Relaxed structures from a DFT study of the gas-phase ligand exchange InCl3 + AlH(CH3)2 → InHCl2 + Al(CH3)2Cl

They can include metastable forms and fragments. Learned potentials proposed many of the starting structures.

The products' complex (1 Al, 2 C, 3 Cl, 7 H and 1 In atoms, singlet), relaxed in ωB97X-D3(BJ):
14
pbc="F F F"
In -0.915 -1.734 2.057
Cl 0.379 -2.004 -0.053
Cl 0.667 -1.092 3.607
Cl -1.697 0.407 1.054
Al 0.036 0.247 -0.472
C -0.735 0.4 -2.244
H -1.593 -0.279 -2.376
H -1.09 1.426 -2.44
H 0.005 0.157 -3.026
C 1.541 1.189 0.302
H 1.722 0.867 1.341
H 2.467 1.008 -0.269
H 1.37 2.279 0.316
H -2.156 -2.872 2.202

An intermediate (1 Al, 2 C, 3 Cl, 7 H and 1 In atoms, singlet), relaxed in ωB97X-D3(BJ):
14
pbc="F F F"
In -0.699 -0.19 -2.338
Cl -1.551 -1.444 -0.341
Cl -2.381 1.165 -3.121
Cl 0.395 -1.67 -3.715
Al 0.055 -0.052 0.506
C 1.643 -1.088 0.901
H 1.492 -1.718 1.794
H 2.516 -0.443 1.098
H 1.902 -1.759 0.065
C -0.806 1.416 1.43
H -1.244 1.078 2.385
H -0.097 2.227 1.663
H -1.624 1.845 0.828
H 0.397 0.634 -1.155

The reactants' complex (1 Al, 2 C, 3 Cl, 7 H and 1 In atoms, singlet), relaxed in ωB97X-D3(BJ):
14
pbc="F F F"
In 1.735 -0.312 -1.239
Cl 1.915 -1.749 -3.03
Cl 0.17 1.519 -1.869
Cl 3.615 0.641 -0.304
Al -1.023 0.217 -0.433
C -1.52 1.274 1.112
H -0.65 1.796 1.545
H -1.972 0.658 1.907
H -2.259 2.045 0.836
C 0.505 -1.128 0.455
H -0.49 -1.6 0.567
H 1.136 -2.033 0.385
H 0.771 -0.615 1.39
H -1.935 -0.712 -1.321
